Relaxed structures: Cu3Au(111) on Ga2O3(100) (β-gallia structure)

The metal film is strained to fit the substrate, and the learned potential PET-MAD placed it. DFT then relaxed the substrate's upper half and the film's two nearest planes, with the rest of the film rigid.

The substrate's slab alone (64 Ga and 96 O atoms), relaxed in r2SCAN+rVV10:
160
Lattice="-9.0968 -5.7942 0 6.0645 -11.5884 0 0 0 30.0619" pbc="T T F"
O -3.031 -14.27 5.521
O 0.002 -14.27 5.521
O -3.034 -11.76 5.5
O -0.001 -11.76 5.5
O 3.031 -11.76 5.5
O -6.063 -8.475 5.521
O -3.031 -8.475 5.521
O 0.002 -8.475 5.521
O 3.034 -8.475 5.521
O -6.066 -5.966 5.5
O -3.034 -5.966 5.5
O -0.001 -5.966 5.5
O 3.031 -5.966 5.5
O -3.031 -2.681 5.521
O 0.002 -2.681 5.521
O -0.001 -0.172 5.5
Ga -4.549 -13.012 5.765
Ga -1.517 -13.012 5.765
Ga 1.515 -13.012 5.765
Ga -7.582 -7.218 5.765
Ga -4.549 -7.218 5.765
Ga -1.517 -7.218 5.765
Ga 1.515 -7.218 5.765
Ga -1.517 -1.424 5.765
Ga -3.031 -15.917 6.404
Ga -6.063 -10.123 6.404
Ga -3.031 -10.123 6.404
Ga 0.001 -10.123 6.404
Ga 3.033 -10.123 6.404
Ga -6.063 -4.329 6.404
Ga -3.031 -4.329 6.404
Ga 0.001 -4.329 6.404
O -1.515 -15.926 7.475
O -4.548 -10.132 7.475
O -1.515 -10.132 7.475
O 1.517 -10.132 7.475
O 4.549 -10.132 7.475
O -4.548 -4.338 7.475
O -1.515 -4.338 7.475
O 1.517 -4.338 7.475
O -4.548 -12.98 7.658
O -1.515 -12.98 7.658
O 1.517 -12.98 7.658
O -7.58 -7.186 7.658
O -4.548 -7.186 7.658
O -1.515 -7.186 7.658
O 1.517 -7.186 7.658
O -1.515 -1.391 7.658
Ga -3.032 -13.016 8.669
Ga 0.001 -13.016 8.669
Ga 3.033 -13.016 8.669
Ga -6.064 -7.222 8.669
Ga -3.032 -7.222 8.669
Ga 0.001 -7.222 8.669
Ga 3.033 -7.222 8.669
Ga 0.001 -1.428 8.669
Ga -1.516 -15.827 9.451
O -3.032 -14.619 9.529
O 0 -14.619 9.529
Ga -4.548 -10.033 9.451
Ga -1.516 -10.033 9.451
Ga 1.516 -10.033 9.451
Ga 4.548 -10.033 9.451
O -6.065 -8.825 9.529
O -3.032 -8.825 9.529
O 0 -8.825 9.529
O 3.032 -8.825 9.529
Ga -4.548 -4.239 9.451
Ga -1.516 -4.239 9.451
Ga 1.516 -4.239 9.451
O -3.032 -3.031 9.529
O 0 -3.031 9.529
O -3.032 -17.225 9.618
O -6.064 -11.43 9.618
O -3.032 -11.43 9.618
O 0 -11.43 9.618
O 3.032 -11.43 9.618
O -6.064 -5.636 9.618
O -3.032 -5.636 9.618
O 0 -5.636 9.618
O -1.517 -16.053 11.445
O -4.55 -10.259 11.445
O -1.517 -10.258 11.445
O 1.515 -10.259 11.445
O 4.547 -10.258 11.445
O -4.55 -4.464 11.445
O -1.517 -4.464 11.445
O 1.515 -4.464 11.445
O -4.55 -12.835 11.51
O -1.518 -12.835 11.51
O 1.514 -12.835 11.51
O -7.582 -7.041 11.51
O -4.55 -7.041 11.51
O -1.518 -7.041 11.51
O 1.514 -7.041 11.51
O -1.518 -1.247 11.51
Ga -3.034 -11.635 11.637
Ga -0.002 -11.635 11.637
Ga 3.03 -11.635 11.637
Ga -6.066 -5.84 11.637
Ga -3.034 -5.841 11.637
Ga -0.002 -5.84 11.637
Ga 3.03 -5.84 11.637
Ga -0.002 -0.046 11.637
Ga -4.55 -14.444 12.362
Ga -1.517 -14.444 12.362
Ga 1.515 -14.444 12.362
Ga -7.582 -8.65 12.362
Ga -4.55 -8.65 12.362
Ga -1.517 -8.65 12.362
Ga 1.515 -8.65 12.362
Ga -1.517 -2.856 12.362
O -3.034 -14.48 13.379
O -0.001 -14.48 13.379
O -6.066 -8.686 13.379
O -3.034 -8.686 13.379
O -0.001 -8.686 13.379
O 3.031 -8.686 13.379
O -3.034 -2.892 13.379
O -0.001 -2.892 13.379
O -3.035 -17.338 13.585
O -6.067 -11.544 13.585
O -3.035 -11.544 13.585
O -0.003 -11.544 13.585
O 3.029 -11.544 13.585
O -6.067 -5.75 13.585
O -3.035 -5.75 13.585
O -0.003 -5.75 13.585
Ga -4.551 -11.556 14.648
Ga -1.519 -11.556 14.648
Ga 1.513 -11.556 14.648
Ga 4.545 -11.556 14.648
Ga -7.584 -5.762 14.648
Ga -4.551 -5.762 14.648
Ga -1.519 -5.762 14.648
Ga 1.513 -5.762 14.648
Ga -3.035 -14.461 15.269
Ga -0.002 -14.461 15.269
Ga -6.067 -8.667 15.269
Ga -3.035 -8.667 15.269
Ga -0.002 -8.667 15.269
Ga 3.03 -8.667 15.269
Ga -3.035 -2.872 15.269
Ga -0.002 -2.872 15.269
O -1.519 -15.711 15.533
O -4.551 -13.205 15.514
O -1.519 -13.205 15.514
O 1.514 -13.205 15.514
O -4.551 -9.917 15.533
O -1.519 -9.917 15.533
O 1.514 -9.917 15.533
O 4.546 -9.917 15.533
O -7.583 -7.411 15.514
O -4.551 -7.411 15.514
O -1.519 -7.411 15.514
O 1.514 -7.411 15.514
O -4.551 -4.123 15.533
O -1.519 -4.123 15.533
O 1.514 -4.123 15.533
O -1.519 -1.617 15.514

The strained film alone (24 Au and 72 Cu atoms), relaxed in r2SCAN+rVV10:
96
Lattice="-9.0968 -5.7942 0 6.0645 -11.5884 0 0 0 30.0619" pbc="T T F"
Cu -2.866 -15.56 17.844
Cu -0.746 -14.14 17.842
Cu -3.112 -13.174 17.849
Cu 1.683 -12.663 17.844
Au -0.848 -11.709 17.761
Cu 3.803 -11.242 17.842
Cu -3.371 -10.731 17.844
Cu 1.436 -10.277 17.849
Au -5.902 -9.778 17.761
Cu -1.251 -9.311 17.842
Au 3.7 -8.812 17.761
Cu -3.618 -8.346 17.849
Cu 1.177 -7.834 17.844
Cu -6.305 -7.38 17.842
Au -1.354 -6.881 17.761
Cu -8.672 -6.414 17.849
Cu 3.297 -6.414 17.842
Cu -3.877 -5.903 17.844
Cu 0.931 -5.448 17.849
Au -6.407 -4.95 17.761
Cu -1.756 -4.483 17.842
Cu -4.123 -3.517 17.849
Cu 0.672 -3.006 17.844
Au -1.859 -2.052 17.76
Cu -1.414 -15.431 19.956
Cu -3.947 -14.461 19.951
Au 0.846 -13.979 19.951
Cu -1.664 -13.003 19.957
Cu 3.134 -12.534 19.956
Au -4.208 -12.047 19.951
Cu 0.602 -11.564 19.951
Au 5.394 -11.081 19.951
Cu -1.92 -10.603 19.956
Cu 2.884 -10.106 19.957
Cu -4.452 -9.633 19.951
Au 0.341 -9.15 19.951
Cu -6.973 -8.672 19.956
Cu -2.17 -8.174 19.957
Cu 2.629 -7.706 19.956
Au -4.713 -7.219 19.951
Cu 0.097 -6.735 19.951
Cu -7.223 -6.243 19.957
Cu -2.425 -5.774 19.956
Cu 2.379 -5.277 19.957
Cu -4.957 -4.804 19.951
Au -0.165 -4.322 19.951
Cu -2.675 -3.346 19.957
Cu -0.409 -1.907 19.951
Cu -2.223 -16.722 22.094
Cu 0.052 -15.273 22.094
Au -2.475 -14.308 22.094
Cu 2.326 -13.825 22.094
Cu -5.002 -13.342 22.094
Cu -0.201 -12.859 22.094
Cu 4.6 -12.376 22.094
Cu -2.728 -11.894 22.094
Au 2.073 -11.411 22.094
Cu -5.255 -10.928 22.094
Cu -0.454 -10.445 22.094
Cu 4.347 -9.962 22.094
Au -2.981 -9.479 22.094
Cu 1.82 -8.996 22.094
Cu -5.507 -8.514 22.094
Cu -0.706 -8.031 22.094
Au -8.034 -7.548 22.094
Cu -3.233 -7.065 22.094
Au 1.568 -6.582 22.094
Cu -5.76 -6.099 22.094
Cu -0.959 -5.616 22.094
Au -3.486 -4.651 22.094
Cu 1.315 -4.168 22.094
Cu -1.212 -3.202 22.094
Cu -3.149 -15.595 24.24
Cu -0.875 -14.147 24.24
Cu -3.402 -13.181 24.24
Cu 1.399 -12.698 24.24
Au -1.128 -11.733 24.24
Cu 3.674 -11.25 24.24
Cu -3.654 -10.767 24.24
Cu 1.147 -10.284 24.24
Au -6.181 -9.801 24.24
Cu -1.38 -9.318 24.24
Au 3.421 -8.835 24.24
Cu -3.907 -8.353 24.24
Cu 0.894 -7.87 24.24
Cu -6.434 -7.387 24.24
Au -1.633 -6.904 24.24
Cu 3.168 -6.421 24.24
Cu -4.16 -5.938 24.24
Cu 0.641 -5.456 24.24
Au -6.687 -4.973 24.24
Cu -1.886 -4.49 24.24
Cu -4.412 -3.524 24.24
Cu 0.389 -3.041 24.24
Au -2.138 -2.076 24.24
Cu 0.136 -0.627 24.24
